Relaxed structures: amorphous SiO2/HfO2 with an oxide layer of 50% Sr and 50% U

Each slab has the added oxide between SiO2 below and HfO2 above. Learned potentials melted, quenched and relaxed it. DFT then relaxed only its middle, for up to 12 steps.

A slab (Hf24O112Si24Sr4U4), relaxed in r2SCAN:
168
Lattice="10.5 0 0 0 10.5 0 0 0 30" pbc="T T F"
O 3.003 5.303 5.273
O 2.218 7.992 5.307
O 0.328 6.162 5.506
O 0.389 10.054 5.544
O 3.007 0.001 5.836
O 3.948 2.685 5.827
Si 1.937 6.441 5.811
O 8.006 0.011 5.965
O 9.13 8.247 6.032
Si 4.059 4.326 6.119
O 5.602 4.932 6.053
Si 1.809 9.397 6.069
O 8.254 5.712 6.271
Si 9.46 9.825 6.327
Si 9.542 6.713 6.384
Si 3.913 1.186 6.546
O 5.473 0.71 6.702
Si 6.841 5.403 7.051
Si 6.946 0.243 7.208
O 2.064 6.485 7.437
O 3.537 4.511 7.6
O 1.465 8.93 7.632
O 9.767 10.467 7.817
O 6.519 6.773 7.874
O 10.076 6.903 7.911
O 3.166 1.264 7.991
O 7.048 4.171 8.106
O 6.835 9.361 8.078
O 7.665 1.368 8.159
Si 1.074 7.456 8.272
Si 9.141 1.09 8.834
Si 6.793 7.977 8.933
O 10.055 2.446 9.069
Si 3.473 4.173 9.138
O 4.865 3.418 9.426
O 3.736 9.651 9.425
Si 3.111 0.65 9.502
O 2.091 3.381 9.466
Si 6.418 3.862 9.595
O 3.423 5.605 9.883
O 1.123 7.297 9.87
O 8.101 7.709 9.894
Si 0.576 3.275 10.046
O 5.625 8.024 10.033
O 1.585 0.518 10.104
O 8.895 0.264 10.184
O 7.266 2.682 10.338
O 0.068 4.806 10.32
O 6.393 5.098 10.643
O 3.893 1.419 10.678
Si 4.462 8.919 10.672
Si 0.569 6.212 10.958
Si 3.37 6.268 11.331
O 3.444 7.872 11.372
O 0.656 2.503 11.485
Si 8.344 7.564 11.498
Si 1.258 0.994 11.64
Si 8.944 0.053 11.753
O 9.856 6.935 11.771
O 4.963 9.937 11.808
Si 7.095 2.463 11.947
O 1.86 5.96 11.957
O 0.033 0.015 12.163
O 8.413 9.07 12.174
Si 4.354 0.927 12.264
O 5.594 2.067 12.292
Si 6.354 5.298 12.333
O 4.549 5.654 12.251
O 7.301 6.682 12.348
O 8.112 1.258 12.454
O 2.543 0.825 12.627
O 7.42 3.915 12.615
O 4.469 0.769 13.948
O 6 5.211 14.002
Sr 0.41 8.933 14.154
O 0.716 1.094 14.456
U 4.003 5.708 14.668
O 3.485 3.93 14.799
O 4.677 7.448 14.86
Hf 2.779 0.835 15.066
Sr 8.115 4.666 15.109
O 2.493 9.456 15.205
Sr 6.409 0.19 15.408
O 8.081 2.074 15.502
O 9.064 9.97 15.455
O 2.127 6.534 15.599
O 10.322 3.606 15.764
O 7.409 7.421 15.904
U 9.9 1.514 15.966
O 9.828 6.286 16.108
O 4.181 0.988 16.564
O 4.769 5.628 16.645
O 0.418 8.607 16.723
O 1.212 1.159 16.841
Hf 8.9 8.383 16.841
U 0.745 5.23 16.909
Hf 5.728 7.336 16.923
Hf 2.34 8.304 16.96
O 4.438 8.835 17.222
O 2.101 4.079 17.317
O 7.289 4.669 17.411
Sr 4.504 3.353 17.477
O 7.46 9.519 17.662
O 9.457 1.218 18.127
O 2.137 6.745 18.304
O 9.93 4.655 18.448
Hf 4.201 0.087 18.509
O 2.285 9.648 18.519
O 9.112 7.264 18.641
O 6.051 1.226 18.802
O 2.848 1.622 18.832
O 6.28 6.853 18.786
Hf 0.898 0.621 18.924
U 8.042 5.392 19.044
Hf 7.965 0.221 19.283
O 10.007 9.759 19.635
O 4.528 3.617 19.834
O 4.897 9.325 19.876
O 7.321 3.931 20.08
O 1.971 4.494 20.191
Hf 2.421 6.327 20.232
Hf 5.971 2.424 20.55
Hf 2.752 2.708 20.55
Hf 5.935 7.888 20.537
Hf 9.478 8.068 20.545
O 7.66 9.075 20.457
O 1.068 1.455 20.717
O 7.678 1.29 20.936
O 7.932 6.541 20.91
O 4.305 6.65 20.944
O 0.657 6.927 20.918
O 4.301 1.365 21.068
O 6.036 2.623 22.648
O 9.537 2.624 22.649
O 2.539 7.87 22.635
O 6.043 7.873 22.634
O 9.546 7.87 22.632
O 2.539 2.622 22.651
O 2.541 0.095 22.839
O 6.039 0.096 22.843
O 9.542 0.096 22.837
O 2.542 5.34 22.834
O 6.041 5.343 22.827
O 9.541 5.342 22.832
Hf 0.791 1.211 23.131
Hf 4.29 1.212 23.135
Hf 7.791 1.212 23.132
Hf 0.792 6.457 23.115
Hf 4.291 6.459 23.114
Hf 7.791 6.461 23.113
Hf 2.541 3.875 24.233
Hf 6.04 3.878 24.228
Hf 9.539 3.876 24.231
Hf 2.54 9.118 24.223
Hf 6.041 9.121 24.224
Hf 9.543 9.119 24.22
O 0.786 2.577 24.605
O 4.292 2.58 24.608
O 7.788 2.582 24.604
O 0.791 5.02 24.648
O 4.292 5.024 24.649
O 7.788 5.026 24.647
O 0.791 7.821 24.591
O 4.294 7.827 24.586
O 7.793 7.828 24.586
O 0.791 10.264 24.652
O 4.287 10.267 24.658
O 7.794 10.268 24.653

A slab (Hf24O112Si24Sr4U4), relaxed in r2SCAN:
168
Lattice="10.5 0 0 0 10.5 0 0 0 30" pbc="T T F"
O 5.545 3.432 5.425
O 0.218 3.483 5.42
O 7.656 1.917 5.494
O 2.867 2.865 5.458
O 0.972 0.906 5.557
O 0.403 8.743 5.614
O 8.999 10.304 5.613
O 10.279 6.094 5.731
O 8.203 4.44 5.829
Si 1.363 2.436 5.947
Si 7.058 3.302 6.042
O 2.228 7.192 6.143
Si 0.024 10.211 6.135
Si 9.795 4.607 6.181
Si 4.264 2.882 6.304
Si 7.805 0.562 6.358
Si 0.621 7.326 6.354
O 6.435 10.212 6.354
O 4.045 9.175 6.604
O 4.459 1.349 6.833
Si 5.028 10.358 7.137
Si 3.308 7.849 7.152
O 4.31 6.599 7.442
O 1.403 2.57 7.568
O 6.815 3.069 7.612
O 4.238 3.925 7.562
O 10.083 4.404 7.792
O 0.079 10.281 7.772
O 8.265 0.832 7.903
O 0.199 7.421 7.938
O 2.075 5.135 7.973
Si 3.682 5.298 8.195
Si 1.043 3.939 8.368
O 2.537 8.238 8.541
O 5.268 10.115 8.716
Si 9.358 0.05 8.825
Si 7.209 3.657 9.079
O 7.541 5.242 9.206
Si 1.158 7.758 9.222
O 8.482 9.26 9.281
O 8.578 2.978 9.622
O 3.828 5.292 9.841
O 1.072 3.487 9.87
O 6.031 3.248 10.118
O 9.767 0.872 10.167
O 0.403 8.768 10.213
O 1.674 6.641 10.277
Si 5.178 10.068 10.334
O 9.848 5.332 10.748
Si 8.21 5.607 10.686
Si 7.976 8.774 10.732
Si 9.024 2.119 10.907
O 8.071 7.195 10.875
O 6.404 9.164 10.928
O 3.735 9.604 10.945
O 5.353 1.015 10.962
Si 2.804 5.772 11.015
Si 0.375 4.165 11.146
Si 6.148 2.312 11.428
O 7.676 1.816 11.761
O 7.527 4.745 11.809
Si 0.15 9 11.823
O 10.089 2.931 11.86
O 1.748 4.743 11.863
O 9.009 9.409 11.865
O 3.614 6.429 12.246
O 1.348 10.066 12.18
Si 2.966 10.079 12.336
O 3.372 1.093 12.731
O 5.37 2.831 12.807
O 0.198 7.825 12.881
O 3.537 9.094 13.489
Si 4.108 2.175 13.658
Hf 4.589 7.434 13.69
O 6.454 7.159 13.794
Sr 1.338 6.11 13.893
Sr 7.143 4.79 13.999
O 2.963 3.264 14.128
Sr 8.679 8.165 14.44
O 9.439 5.59 14.573
O 8.909 0.208 14.834
O 7.674 2.553 14.857
O 4.495 1.603 15.153
O 3.84 6.379 15.19
O 1.424 0.875 15.267
O 5.871 9.39 15.725
O 0.616 8.649 15.83
U 8.907 1.718 15.959
U 2.256 2.411 15.993
O 0.2 3.171 16.006
O 1.278 5.609 16.292
Hf 9.812 5.196 16.41
O 3.349 10.029 16.547
O 8.686 6.928 16.842
U 5.307 0.174 16.888
O 3.256 3.766 16.919
Hf 3.102 5.839 16.91
O 8.415 3.842 17.113
U 1.361 9.789 17.06
O 9.928 0.404 17.255
O 7.339 0.66 17.343
O 2.504 7.672 17.54
O 1.836 1.272 17.754
O 4.847 1.502 18.274
O 10.078 8.86 18.618
O 9.93 5.513 18.671
O 4.281 6.018 18.661
O 4.945 9.164 18.693
Hf 8.69 7.242 18.76
Hf 8.689 0.163 18.984
O 9.198 2.099 19.03
Hf 8.502 3.926 19.154
Hf 3.404 7.931 19.267
O 7.589 8.844 19.342
O 2.091 9.6 19.335
O 7.308 5.94 19.492
O 1.854 4.245 19.623
O 6.626 3.559 19.697
Sr 1.089 2.063 20.039
O 6.98 0.654 20.17
Hf 5.43 2.016 20.234
Hf 5.5 5.403 20.179
Hf 0.67 5.473 20.35
O 1.877 7.204 20.419
Hf 0.549 8.851 20.402
Hf 5.973 9.359 20.396
O 9.896 0.057 20.705
O 9.735 7.284 20.75
O 4.447 3.747 20.831
O 9.735 4.001 20.821
O 4.84 7.4 20.776
O 4.503 0.275 20.859
O 0.497 2.041 22.458
O 5.746 2.04 22.456
O 0.499 5.542 22.459
O 5.749 5.543 22.458
O 0.498 9.041 22.458
O 5.749 9.041 22.459
O 3.22 2.039 22.652
O 8.47 2.039 22.652
O 3.219 5.537 22.653
O 8.471 5.538 22.654
O 3.22 9.037 22.654
O 8.47 9.038 22.654
Hf 4.333 0.288 22.941
Hf 9.584 0.288 22.94
Hf 4.334 3.788 22.941
Hf 9.585 3.788 22.942
Hf 4.335 7.288 22.943
Hf 9.584 7.289 22.942
Hf 1.748 2.037 24.042
Hf 6.997 2.037 24.042
Hf 1.748 5.536 24.044
Hf 6.999 5.536 24.043
Hf 1.748 9.035 24.043
Hf 6.998 9.036 24.042
O 0.452 0.29 24.415
O 5.702 0.292 24.414
O 0.452 3.79 24.416
O 5.702 3.79 24.413
O 0.451 7.292 24.418
O 5.701 7.291 24.417
O 2.893 0.286 24.464
O 8.143 0.286 24.464
O 2.894 3.787 24.467
O 8.144 3.786 24.466
O 2.893 7.284 24.466
O 8.143 7.286 24.465

A slab (Hf24O112Si24Sr4U4), relaxed in r2SCAN:
168
Lattice="10.5 0 0 0 10.5 0 0 0 30" pbc="T T F"
O 1.528 5.65 5.336
O 10.086 7.745 5.435
O 2.357 2.89 5.537
O 7.409 8.107 5.524
O 4.692 8.739 5.477
O 2.846 0.21 5.585
O 0.362 1.265 5.611
O 3.949 4.829 5.961
Si 0.961 7.053 6.017
O 2.122 8.178 5.956
O 8.904 10.155 6.005
Si 1.901 1.433 6.099
Si 2.369 4.428 6.091
O 8.444 2.309 6.237
O 6.804 4.389 6.249
Si 8.849 8.543 6.156
Si 3.306 9.261 6.183
Si 5.981 8.136 6.287
Si 9.491 1.085 6.457
Si 5.364 5.053 6.731
O 5.612 6.641 6.77
Si 8.04 3.655 7.06
O 9.398 4.539 7.312
O 1.598 4.3 7.546
O 0.579 6.617 7.534
O 6.166 9.104 7.595
O 1.927 1.31 7.732
O 8.875 8.168 7.73
O 3.611 9.394 7.783
O 9.86 1.13 8.044
Si 0.256 5.11 8.05
O 5.057 4.369 8.161
O 7.438 3.297 8.537
Si 4.966 9.235 8.674
Si 0.757 1.27 8.848
O 5.318 0.278 9.048
Si 6.041 3.725 9.293
Si 8.772 8.219 9.321
O 0.04 5.125 9.632
O 7.79 7.02 9.809
O 8.078 9.613 9.763
O 1.103 2.505 9.892
O 10.267 8.018 9.934
O 0.657 0.065 9.959
O 4.733 8.392 10.01
O 5.184 2.597 10.079
Si 5.16 1.026 10.446
O 6.478 4.804 10.398
Si 7.379 5.998 10.99
O 2.369 8.412 11.027
O 3.862 0.223 11.105
Si 10.348 5.259 11.235
Si 0.79 8.052 11.203
Si 3.835 9.073 11.225
Si 7.766 10.262 11.219
O 6.469 0.696 11.335
Si 0.073 0.198 11.494
Si 1.355 2.684 11.513
O 9.04 0.687 11.562
O 8.774 5.396 11.61
O 0.685 6.548 11.798
O 0.443 3.95 11.951
O 2.853 2.875 12.059
O 6.475 6.55 12.204
O 7.606 9.026 12.238
O 0.215 9.229 12.171
O 0.89 1.328 12.28
O 4.627 8.717 12.586
O 5.191 2.663 13.329
Si 3.647 3.027 13.491
U 6.345 8.192 13.674
O 3.603 4.652 13.76
Sr 6.31 4.71 14.031
O 2.23 8.366 14.222
O 7.769 7.186 14.38
O 4.881 6.811 14.597
O 1.15 5.94 14.682
U 2.933 6.402 14.734
O 7.008 9.96 14.749
O 3.111 2.26 14.859
O 4.427 9.756 15.152
Sr 5.635 1.442 15.36
O 7.34 3.091 15.506
Sr 9.979 7.518 15.66
U 2.683 9.797 15.699
O 0.933 9.909 16.148
O 0.709 2.7 16.278
Si 7.387 9.577 16.319
O 2.879 5.058 16.524
O 6.532 8.215 16.529
O 8.95 9.465 16.481
O 2.936 7.708 16.609
O 6.14 5.375 16.781
U 2.306 2.953 17.06
Hf 7.523 4.015 17.151
O 8.665 5.863 17.187
O 6.79 0.251 17.295
O 3.19 0.779 17.263
O 0.602 6.843 17.779
Hf 6.808 6.838 17.955
Sr 9.951 0.444 18.113
Hf 2.439 6.355 18.079
O 3.78 3.269 18.242
O 9.102 3.59 18.463
O 6.517 3.297 18.73
O 1.355 1.966 18.838
O 1.356 4.61 18.767
Hf 9.872 5.541 18.842
O 7.797 8.643 18.924
O 4.608 9.414 19.02
O 1.41 9.728 19.003
O 5.244 6.747 19.203
Hf 6.534 10.405 19.277
Hf 3.095 0.416 19.367
O 7.973 6.105 19.631
O 5.111 1.27 19.699
O 8.04 1.182 19.779
O 2.68 7.207 19.897
Hf 8.055 3.111 20.172
Hf 4.723 3.176 20.188
O 10.247 6.982 20.284
Hf 1.461 3.314 20.402
Hf 4.533 8.058 20.47
Hf 1.138 8.492 20.493
O 2.988 1.952 20.698
Hf 8.391 7.858 20.666
O 9.979 4.014 20.8
O 3.093 4.403 20.837
O 9.831 9.372 20.922
O 6.403 3.942 21.029
O 6.432 9.054 20.951
O 2.973 9.507 20.98
O 1.201 0.697 22.547
O 4.702 0.695 22.549
O 8.204 0.698 22.549
O 1.204 5.945 22.547
O 4.703 5.946 22.544
O 8.203 5.948 22.547
O 1.207 3.419 22.743
O 4.705 3.419 22.744
O 8.205 3.421 22.742
O 1.209 8.67 22.745
O 4.705 8.669 22.745
O 8.205 8.671 22.744
Hf 2.956 4.534 23.031
Hf 6.455 4.534 23.03
Hf 9.956 4.534 23.029
Hf 2.958 9.784 23.035
Hf 6.455 9.784 23.034
Hf 9.957 9.784 23.032
Hf 1.206 1.947 24.132
Hf 4.705 1.949 24.134
Hf 8.206 1.949 24.132
Hf 1.206 7.197 24.131
Hf 4.705 7.196 24.131
Hf 8.204 7.198 24.131
O 2.953 0.656 24.504
O 6.455 0.656 24.504
O 9.956 0.652 24.504
O 2.957 5.905 24.501
O 6.454 5.904 24.501
O 9.954 5.902 24.502
O 2.956 3.097 24.561
O 6.456 3.096 24.558
O 9.956 3.093 24.555
O 2.956 8.346 24.563
O 6.455 8.345 24.559
O 9.956 8.342 24.555

A slab (Hf24O112Si24Sr4U4), relaxed in r2SCAN:
168
Lattice="10.5 0 0 0 10.5 0 0 0 30" pbc="T T F"
O 2.196 9.582 5.298
O 3.457 1.497 5.437
O 4.907 9.695 5.457
O 2.229 6.995 5.583
O 3.56 4.339 5.68
O 10.252 8.343 5.813
Si 3.481 10.419 5.868
Si 1.383 8.343 6.017
O 7.583 8.795 6.068
Si 2.72 5.62 6.347
Si 3.714 2.834 6.367
Si 6.082 9.27 6.533
O 10.402 2.577 6.578
O 9.355 0.16 6.653
O 1.267 4.969 6.668
Si 9.071 9.065 6.724
O 5.261 2.635 6.887
O 6.335 0.138 7.348
Si 0.986 3.529 7.342
Si 9.438 1.567 7.434
O 5.471 8.047 7.397
O 2.467 2.821 7.464
O 3.37 10.364 7.509
O 7.912 2.169 7.587
O 3.667 6.087 7.593
O 1.453 8.596 7.623
Si 6.341 1.71 7.704
O 9.073 8.654 8.313
Si 4.519 7.212 8.406
Si 2.511 9.425 8.527
O 0.241 3.894 8.715
O 10.253 1.353 8.828
O 9.43 6.233 9.053
O 3.45 8.221 9.117
O 5.84 1.755 9.225
O 5.352 6.493 9.561
O 1.615 10.209 9.637
Si 10.446 5.154 9.659
Si 9.158 7.733 9.658
O 1.394 5.772 10.143
Si 0.41 0.679 10.172
O 7.611 7.711 10.157
Si 6.205 7.273 10.68
Si 5.902 1.927 10.796
O 9.665 4.464 10.919
O 10.072 8.054 10.9
O 9.572 0.252 11.036
O 5.146 3.323 11.097
O 5.45 8.593 11.2
O 7.461 1.942 11.268
O 1.233 1.501 11.356
O 5.182 0.697 11.59
Si 1.976 6.11 11.619
O 3.263 5.121 11.874
O 6.295 6.164 11.889
Si 8.357 0.789 11.969
O 2.517 7.536 12.107
Si 5.739 9.804 12.233
Si 4.194 3.876 12.265
Si 10.065 4.638 12.448
O 7.378 10.03 12.369
O 0.664 5.844 12.605
Si 1.631 2.211 12.748
O 3.162 2.716 12.684
O 0.519 3.394 12.933
O 8.978 1.385 13.341
Sr 10.046 8.278 13.328
O 5.247 4.138 13.526
O 8.843 4.849 13.455
O 5.02 9.368 13.609
U 6.702 5.738 13.8
O 1.882 9.455 13.851
O 7.6 7.361 13.963
U 3.105 8.1 14.118
O 1.625 1.629 14.282
O 4.382 6.515 14.619
Si 8.576 1.133 14.92
O 1.415 7.042 14.947
O 6.996 1.236 15.162
O 9.219 10.154 15.288
Sr 0.385 3.788 15.357
O 3.982 0.914 15.617
O 7.073 4.998 15.577
Si 2.534 1.539 15.685
Sr 5.361 2.917 15.712
O 9.408 2.069 15.948
Sr 5.838 9.754 15.913
O 3.627 8.45 16.107
O 2.654 3.062 16.313
O 9.357 7.456 16.281
O 6.193 7.319 16.624
O 1.417 0.865 16.683
Hf 4.319 6.639 16.815
Hf 0.678 6.901 16.841
O 2.405 5.654 17.097
Hf 7.901 6.401 17.073
U 10.196 0.021 17.25
O 9.978 5.066 17.182
O 1.153 8.876 17.192
O 4.835 4.734 17.597
O 8.605 9.806 18.003
Hf 2.777 4.048 18.303
O 7.622 4.894 18.351
O 9.852 1.659 18.531
Hf 9.398 3.798 18.688
O 3.963 7.495 18.651
O 7.762 7.485 18.828
O 4.267 2.65 18.937
O 7.545 2.584 18.861
O 0.896 7.181 18.892
O 1.109 3.199 18.968
Hf 2.278 8.866 18.992
Hf 5.983 3.938 19.149
O 0.911 10.306 19.329
O 3.665 10.256 19.323
O 6.466 0.015 20.043
O 2.633 5.327 20.017
O 9.889 5.088 20.05
Hf 0.636 1.567 20.222
U 7.861 8.856 20.178
Hf 4.286 1.223 20.405
O 5.569 5.307 20.384
Hf 7.743 1.54 20.505
Hf 4.289 6.743 20.492
Hf 0.799 6.245 20.597
O 9.048 10.477 20.583
O 2.505 1.941 20.931
O 5.951 2.523 20.911
O 9.488 2.613 20.892
O 9.517 7.82 20.903
O 2.462 7.886 20.877
O 5.922 7.978 20.902
O 0.726 9.499 22.537
O 4.223 9.498 22.536
O 7.725 9.498 22.538
O 4.225 4.249 22.556
O 0.726 4.25 22.554
O 7.728 4.251 22.555
O 0.728 1.728 22.745
O 4.23 1.725 22.745
O 7.729 1.727 22.746
O 0.726 6.972 22.737
O 4.227 6.973 22.739
O 7.727 6.972 22.738
Hf 2.479 2.841 23.041
Hf 5.978 2.841 23.042
Hf 9.478 2.843 23.041
Hf 2.477 8.09 23.021
Hf 5.978 8.089 23.021
Hf 9.477 8.088 23.021
Hf 0.728 0.253 24.124
Hf 4.228 0.251 24.124
Hf 7.729 0.253 24.125
Hf 0.727 5.508 24.134
Hf 4.227 5.51 24.135
Hf 7.726 5.509 24.135
O 2.475 4.217 24.51
O 5.977 4.217 24.509
O 9.476 4.217 24.51
O 2.478 9.464 24.489
O 5.976 9.464 24.488
O 9.48 9.462 24.489
O 2.478 1.402 24.561
O 5.98 1.402 24.563
O 9.478 1.401 24.563
O 2.476 6.659 24.554
O 5.977 6.659 24.556
O 9.476 6.658 24.556

A slab (Hf24O112Si24Sr4U4), relaxed in r2SCAN:
168
Lattice="10.5 0 0 0 10.5 0 0 0 30" pbc="T T F"
O 2.8 1.732 5.228
O 3.78 4.45 5.321
O 2.109 9.531 5.461
O 5.702 6.305 5.576
O 2.849 6.98 5.653
Si 3.501 2.99 6.01
Si 4.111 5.93 5.972
O 8.087 7.658 6.046
Si 2.239 0.499 6.159
Si 1.842 8.138 6.302
O 8.111 5.045 6.449
Si 7.133 6.383 6.448
O 0.204 7.961 6.359
O 4.866 2.257 6.5
O 0.777 1.049 6.585
O 9.102 10.183 6.564
Si 9.228 8.556 6.816
O 8.94 2.442 6.873
Si 9.775 1.052 7.173
O 2.535 3.349 7.275
O 3.264 0.193 7.44
Si 8.142 3.76 7.474
O 4.159 5.885 7.596
O 6.579 3.515 7.752
O 2.259 8.384 7.871
Si 5.511 2.351 7.975
O 6.653 6.576 7.991
O 4.837 8.443 8.005
Si 3.508 9.333 8.334
Si 5.133 6.892 8.439
O 8.918 8.432 8.406
O 6.283 1.079 8.62
O 9.939 0.973 8.793
Si 2.794 3.078 8.844
O 4.367 2.756 9.043
O 8.663 4.085 8.985
O 1.889 1.799 9.229
Si 0.616 1.094 9.891
O 2.384 4.265 9.881
Si 8.502 8.534 9.939
O 3.566 9.694 9.897
O 4.884 6.603 10.003
Si 6.862 0.846 10.18
O 7.845 9.994 10.191
O 0.875 10.053 10.242
Si 7.825 3.819 10.349
O 6.284 4.375 10.326
O 7.636 7.271 10.513
O 7.791 2.213 10.568
O 9.857 8.138 10.754
Si 5.371 5.477 11.054
O 5.757 0.732 11.281
O 0.468 1.734 11.386
Si 0.572 8.953 11.368
Si 3.226 9.403 11.448
Si 2.633 4.244 11.492
O 8.478 4.82 11.487
O 2.03 8.217 11.463
O 4.114 4.878 11.825
Si 7.928 6.336 11.829
O 2.864 2.707 12.034
O 2.582 0.186 12.255
O 6.301 6.123 12.279
O 4.384 8.671 12.271
Si 1.723 1.594 12.476
O 1.624 4.931 12.489
O 0.213 9.163 12.938
O 8.718 6.974 13.052
O 6.822 8.821 13.209
Sr 6.129 0.86 13.54
Sr 1.526 6.929 13.632
O 8.577 0.061 13.841
O 1.214 1.993 13.93
U 5.417 7.818 13.919
O 3.92 6.787 14.323
U 9.03 8.829 14.312
Sr 2.86 3.76 14.556
O 4.71 9.508 14.82
O 7.199 2.534 15.102
Sr 9.659 2.922 15.106
O 4.101 1.672 15.23
O 10.208 7.507 15.166
O 1.09 4.941 15.6
O 7.313 8.11 15.637
O 5.813 5.74 16.029
O 8.771 5.073 16.228
O 6.688 0.236 16.283
O 9.498 9.782 16.304
O 2.108 10.357 16.279
U 4.178 0.297 16.494
Si 7.036 1.863 16.539
Hf 0.009 5.993 16.82
U 7.262 6.317 17.002
O 8.47 1.94 17.33
Hf 0.678 9.773 17.436
O 5.718 2.218 17.472
O 8.816 7.273 17.624
O 1.105 7.67 17.598
O 4.421 9.414 17.578
Hf 7.764 9.507 17.557
O 0.513 1.157 18.237
O 6.497 8.092 18.243
O 0.034 5.186 18.601
O 9.47 9.766 18.876
O 7.081 0.311 18.962
O 3.6 1.086 19.026
O 6.773 5.69 19.101
Si 1.756 7.652 19.135
O 2.151 9.262 19.156
Hf 8.981 1.418 19.33
O 2.961 6.6 19.312
Hf 5.623 1.752 19.501
O 2.391 3.725 19.529
Hf 1.725 1.918 19.584
O 7.476 2.719 19.93
O 10.357 2.778 20.172
Hf 6.322 7.523 20.166
O 0.526 7.655 20.209
O 5.008 3.539 20.276
Hf 10.457 4.758 20.498
Hf 3.425 5.039 20.538
O 4.725 8.522 20.527
Hf 3.526 10.022 20.62
Hf 6.839 4.44 20.689
O 8.074 8.128 20.804
Hf 9.704 9.074 20.841
O 8.952 0.477 21.105
O 1.777 0.653 21.124
O 5.057 0.711 21.129
O 8.646 5.375 21.099
O 5.299 5.93 21.156
O 1.628 5.543 21.265
O 3.39 4.518 22.796
O 6.89 4.517 22.798
O 10.389 4.519 22.799
O 3.39 9.767 22.797
O 6.889 9.768 22.797
O 10.388 9.769 22.796
O 3.39 1.794 22.992
O 6.89 1.795 22.994
O 10.389 1.796 22.993
O 3.39 7.045 22.994
O 6.891 7.044 22.994
O 10.391 7.047 22.99
Hf 1.639 0.683 23.279
Hf 5.14 0.682 23.281
Hf 8.639 0.683 23.281
Hf 1.639 5.933 23.282
Hf 5.14 5.933 23.282
Hf 8.64 5.932 23.281
Hf 3.39 3.268 24.38
Hf 6.89 3.27 24.382
Hf 10.39 3.268 24.382
Hf 3.39 8.518 24.381
Hf 6.891 8.517 24.381
Hf 10.39 8.517 24.38
O 1.639 2.122 24.804
O 5.14 2.122 24.805
O 8.64 2.124 24.806
O 1.643 4.563 24.754
O 5.136 4.563 24.754
O 8.636 4.564 24.756
O 1.639 7.372 24.806
O 5.141 7.372 24.806
O 8.642 7.372 24.806
O 1.638 9.813 24.752
O 5.139 9.812 24.754
O 8.638 9.813 24.754
